Relaxed surfaces of N3LaCa (I41md)

Miller indices refer to the conventional cell with roughly a = 5.2 Å, c = 11.2 Å. A slab's termination, or an adsorbate's site, needn't be the most stable one. Unless it was free, the lattice is the bulk crystal's, which may come from another functional.

A (100) slab (8 Ca, 8 La and 24 N atoms), relaxed in r2SCAN:
40
Lattice="5.1757 0 0 0 11.2575 0 0 0 23.4036" pbc="T T F"
N 0 5.063 7.697
N 0 6.296 7.733
N 2.588 7.854 7.697
N 2.588 9.072 7.703
La 0 2.431 7.86
La 2.588 5.265 7.918
Ca 0 8.72 7.916
Ca 2.588 0.183 7.986
N 0 0.019 8.084
N 2.588 2.736 8.053
N 2.588 5.593 10.209
N 0 3.497 10.349
Ca 0 5.829 10.339
La 2.588 8.154 10.338
N 0 8.417 10.301
N 0 2.26 10.406
Ca 2.588 2.93 10.435
N 2.588 10.606 10.425
La 0 10.97 10.439
N 2.588 0.602 10.503
N 0 6.231 12.901
N 0 4.977 12.979
La 2.588 5.341 12.965
N 2.588 7.888 12.997
Ca 0 8.558 12.969
Ca 2.588 0.2 13.065
La 0 2.526 13.065
N 2.588 2.788 13.103
N 2.588 9.126 13.055
N 0 11.221 13.195
N 2.588 5.648 15.32
Ca 0 5.812 15.417
N 0 8.365 15.351
Ca 2.588 3.091 15.488
La 2.588 8.06 15.544
La 0 10.894 15.485
N 2.588 0.667 15.67
N 0 2.226 15.707
N 0 3.443 15.7
N 2.588 10.691 15.707

A (101) slab (6 Ca, 6 La and 18 N atoms), relaxed in r2SCAN with the first 12 atoms held:
30
Lattice="5.1757 0 0 -2.5879 6.1952 0 0 0 29.0902" pbc="T T F"
N 0 3.539 11.865
N 2.588 4.969 12.523
Ca 0 5.666 12.843
N 2.588 6.096 13.041
N 2.588 1.859 13.941
Ca 0 2.028 14.019
La 2.588 4.134 14.987
N 0 4.416 15.117
N 0 0.25 16.049
La 2.588 0.496 16.162
N 0 1.377 16.568
N 2.588 2.807 17.225
N 0 1.186 7.642
N 0 2.253 8.175
Ca 2.588 1.989 8.332
N 2.588 3.993 9.473
Ca 0 4.243 9.474
N 2.588 0.452 10.141
La 0 0.12 10.193
N 0 2.418 11.275
La 2.588 2.683 11.52
Ca 0 3.498 17.455
N 2.588 3.921 17.794
N 0 5.829 18.764
Ca 2.588 6.101 18.757
N 0 2.369 19.541
La 2.588 2.015 19.654
La 0 4.454 20.666
N 2.588 4.197 20.815
N 2.588 5.36 21.218

A (210) slab (18 Ca, 18 La and 54 N atoms), relaxed in r2SCAN:
90
Lattice="11.2575 0 0 0 11.5733 0 0 0 24.8986" pbc="T T F"
N 7.989 2.322 7.582
N 9.163 2.278 7.633
N 0.753 8.116 7.643
N 10.837 8.12 7.582
La 5.078 2.342 7.961
Ca 3.221 7.894 8.013
La 7.93 7.85 7.96
Ca 0.341 2.19 8.104
N 2.822 2.108 8.173
N 5.648 7.874 8.178
N 5.129 0.019 8.888
N 6.362 0.082 8.889
N 3.374 5.719 8.944
N 2.133 5.785 8.909
La 2.509 11.533 9.035
Ca 8.726 0.068 9.142
La 10.946 5.874 9.142
N 0.023 0.149 9.22
Ca 5.692 5.789 9.209
N 8.287 5.964 9.168
N 5.517 3.39 9.973
La 8.142 3.533 10.049
N 10.514 3.485 10.036
N 2.82 9.178 10.041
N 9.134 9.276 9.986
Ca 0.159 9.379 10.041
N 0.543 3.5 10.14
Ca 2.844 3.515 10.126
La 5.38 9.273 10.131
N 7.875 9.265 10.074
N 11.185 6.874 11.164
N 2.271 1.122 11.293
N 3.506 1.058 11.296
Ca 5.843 1.119 11.257
N 8.417 1.141 11.254
La 10.962 1.234 11.328
La 2.504 6.922 11.26
N 4.952 6.951 11.34
N 6.202 6.959 11.398
Ca 8.525 6.987 11.365
Ca 0.14 4.629 12.449
N 2.784 4.629 12.449
La 5.25 4.629 12.449
N 7.744 4.629 12.449
N 8.99 4.629 12.449
N 0.698 10.416 12.449
Ca 3.028 10.416 12.449
N 5.688 10.416 12.449
La 8.149 10.416 12.449
N 10.719 10.416 12.449
N 6.202 2.299 13.501
Ca 8.525 2.272 13.533
La 2.504 2.337 13.639
N 4.952 2.307 13.559
La 10.962 8.024 13.57
N 2.271 8.137 13.606
Ca 5.843 8.14 13.642
N 8.417 8.117 13.645
N 3.506 8.201 13.602
N 11.185 2.384 13.734
Ca 2.844 5.744 14.773
La 8.142 5.726 14.849
N 0.543 5.758 14.758
La 5.38 11.559 14.767
N 7.875 11.567 14.825
N 2.82 0.081 14.858
N 10.514 5.774 14.863
N 5.517 5.868 14.925
Ca 0.159 11.453 14.858
N 9.134 11.556 14.913
N 8.287 3.295 15.731
Ca 5.692 3.47 15.689
N 0.023 9.109 15.679
La 10.946 3.385 15.757
Ca 8.726 9.191 15.757
La 2.509 9.299 15.864
N 2.133 3.473 15.99
N 3.374 3.54 15.954
N 5.129 9.239 16.011
N 6.362 9.176 16.01
N 5.648 1.385 16.721
N 2.822 7.151 16.725
Ca 0.341 7.069 16.795
Ca 3.221 1.364 16.885
La 7.93 1.409 16.939
La 5.078 6.917 16.938
N 0.753 1.143 17.256
N 10.837 1.138 17.316
N 7.989 6.937 17.317
N 9.163 6.981 17.265
